Relaxed structures: Al0.25Ga0.75N/Al0.125Ga0.875N on Al0.25Ga0.75N(10−10)

Each layer is strained to the substrate's lattice, and an alloy is one quasirandom cell.

Bulk Al0.125Ga0.875N, strained in its (10-10) plane (Al0.125Ga0.875N), relaxed in r2SCAN+rVV10:
{"group": "Cm", "cell": {"a": 11.015, "b": 6.324, "c": 10.256, "beta": 90.0}, "sites": [["Al", "2a", 0.167, 0, 0.1251], ["Al", "2a", 0.3327, 0, 0.3727], ["Ga", "2a", 0.1665, 0.5, 0.6243], ["Ga", "2a", 0.1667, 0.5, 0.1242], ["Ga", "2a", 0.1674, 0, 0.6235], ["Ga", "2a", 0.3329, 0, 0.8755], ["Ga", "2a", 0.3334, 0.5, 0.8742], ["Ga", "2a", 0.3334, 0.5, 0.3742], ["Ga", "4b", 0.0832, 0.2493, 0.8753], ["Ga", "4b", 0.0835, 0.2489, 0.3733], ["Ga", "4b", 0.4164, 0.2486, 0.6233], ["Ga", "4b", 0.4167, 0.2494, 0.1252], ["N", "2a", 0.1666, 0.5, 0.8141], ["N", "2a", 0.167, 0.5, 0.3131], ["N", "2a", 0.1671, 0, 0.8126], ["N", "2a", 0.1707, 0, 0.3097], ["N", "2a", 0.3293, 0, 0.0651], ["N", "2a", 0.3328, 0, 0.5571], ["N", "2a", 0.333, 0.5, 0.5636], ["N", "2a", 0.3334, 0.5, 0.0636], ["N", "4b", 0.0831, 0.2497, 0.5627], ["N", "4b", 0.0848, 0.244, 0.0656], ["N", "4b", 0.4152, 0.2446, 0.315], ["N", "4b", 0.4169, 0.2492, 0.8132]]}

A superlattice of the two layers (12 Al, 52 Ga and 64 N atoms), relaxed in r2SCAN:
128
Lattice="10.256 0 0 0 6.324 0 0 0 21.9662" pbc="T T T"
N 0.667 1.546 0.925
Ga 3.837 1.578 0.911
N 5.787 1.619 0.938
Ga 8.967 1.584 0.91
Ga 3.838 4.747 0.914
N 5.789 4.708 0.95
Ga 8.967 4.741 0.913
N 0.667 4.779 0.927
Al 1.281 0.001 1.824
Ga 6.391 0.006 1.842
N 8.332 0.001 1.824
Ga 1.273 3.161 1.823
N 3.21 3.162 1.827
Al 6.398 3.159 1.839
N 8.291 3.162 1.819
N 3.181 0.001 1.864
N 0.662 0.003 3.609
Al 3.835 0.003 3.645
Ga 8.969 0.008 3.65
N 5.816 3.125 3.64
Ga 3.859 3.158 3.65
Ga 8.944 3.155 3.649
N 5.729 0.039 3.676
N 0.636 3.159 3.651
N 3.233 1.549 4.545
N 3.239 4.775 4.541
Ga 1.284 1.579 4.563
Al 6.384 1.575 4.568
N 8.28 1.575 4.564
Ga 1.282 4.745 4.56
N 8.338 4.749 4.563
Ga 6.39 4.751 4.563
N 5.806 1.548 6.372
N 0.661 1.617 6.407
Ga 3.847 1.585 6.391
Ga 8.959 1.579 6.386
N 0.67 4.707 6.409
Ga 3.838 4.738 6.393
Ga 8.969 4.745 6.393
N 5.786 4.776 6.41
Ga 1.273 0.001 7.303
N 3.212 0.002 7.304
Al 6.398 0.002 7.295
N 8.291 0 7.298
Al 1.281 3.16 7.306
N 3.184 3.159 7.343
Ga 6.393 3.162 7.307
N 8.333 3.162 7.306
N 0.663 3.164 9.09
Al 3.836 3.164 9.125
N 5.731 3.197 9.143
Ga 8.97 3.168 9.131
N 0.636 6.322 9.131
Ga 3.86 6.321 9.128
N 5.816 6.289 9.094
Ga 8.945 6.318 9.127
Ga 1.284 1.582 10.041
N 3.239 1.612 10.021
Ga 6.392 1.584 10.028
N 8.339 1.586 10.047
Ga 1.285 4.742 10.042
N 3.232 4.71 10.022
Al 6.386 4.741 10.024
N 8.281 4.737 10.044
N 5.789 4.749 11.813
N 0.678 1.543 11.892
Ga 3.83 1.573 11.877
N 5.771 1.576 11.864
Ga 8.979 1.576 11.875
Ga 8.969 4.748 11.863
N 0.668 4.782 11.888
Ga 3.841 4.751 11.871
Ga 1.276 3.165 12.788
N 3.216 3.165 12.79
Ga 6.404 3.168 12.769
N 8.351 3.163 12.788
Al 1.284 6.322 12.793
N 3.179 6.32 12.833
Ga 6.396 6.318 12.785
N 8.336 6.323 12.795
N 0.67 -0.001 14.58
N 0.654 3.162 14.624
Ga 3.842 3.163 14.623
N 5.784 3.165 14.609
Ga 8.967 3.163 14.623
Al 3.826 6.323 14.616
N 5.716 6.321 14.609
Ga 8.981 6.323 14.618
N 3.235 1.546 15.522
Ga 1.286 1.577 15.54
Ga 6.394 1.572 15.531
N 8.342 1.576 15.542
Ga 1.286 4.746 15.541
N 8.343 4.748 15.543
N 3.234 4.777 15.524
Ga 6.395 4.751 15.537
N 0.675 1.619 17.391
Ga 3.831 1.588 17.377
N 5.774 1.582 17.372
Ga 8.978 1.585 17.373
N 0.675 4.705 17.391
Ga 3.831 4.736 17.378
N 5.773 4.742 17.375
Ga 8.978 4.739 17.374
Ga 1.275 0 18.292
N 3.214 0 18.297
Ga 6.404 0 18.299
N 8.35 0 18.292
Al 1.285 3.162 18.295
N 3.178 3.162 18.337
Ga 6.395 3.162 18.303
N 8.335 3.162 18.296
N 0.654 0 20.128
Ga 3.84 0 20.13
N 5.783 -0.001 20.14
Ga 8.966 0 20.129
N 0.67 3.162 20.081
Al 3.824 3.162 20.12
N 5.714 3.163 20.125
Ga 8.979 3.163 20.12
Ga 1.284 1.585 21.043
N 3.233 1.616 21.027
N 8.34 1.587 21.043
Ga 1.284 4.739 21.045
N 3.235 4.708 21.029
N 8.34 4.737 21.045
Ga 6.393 1.594 21.055
Ga 6.393 4.73 21.061
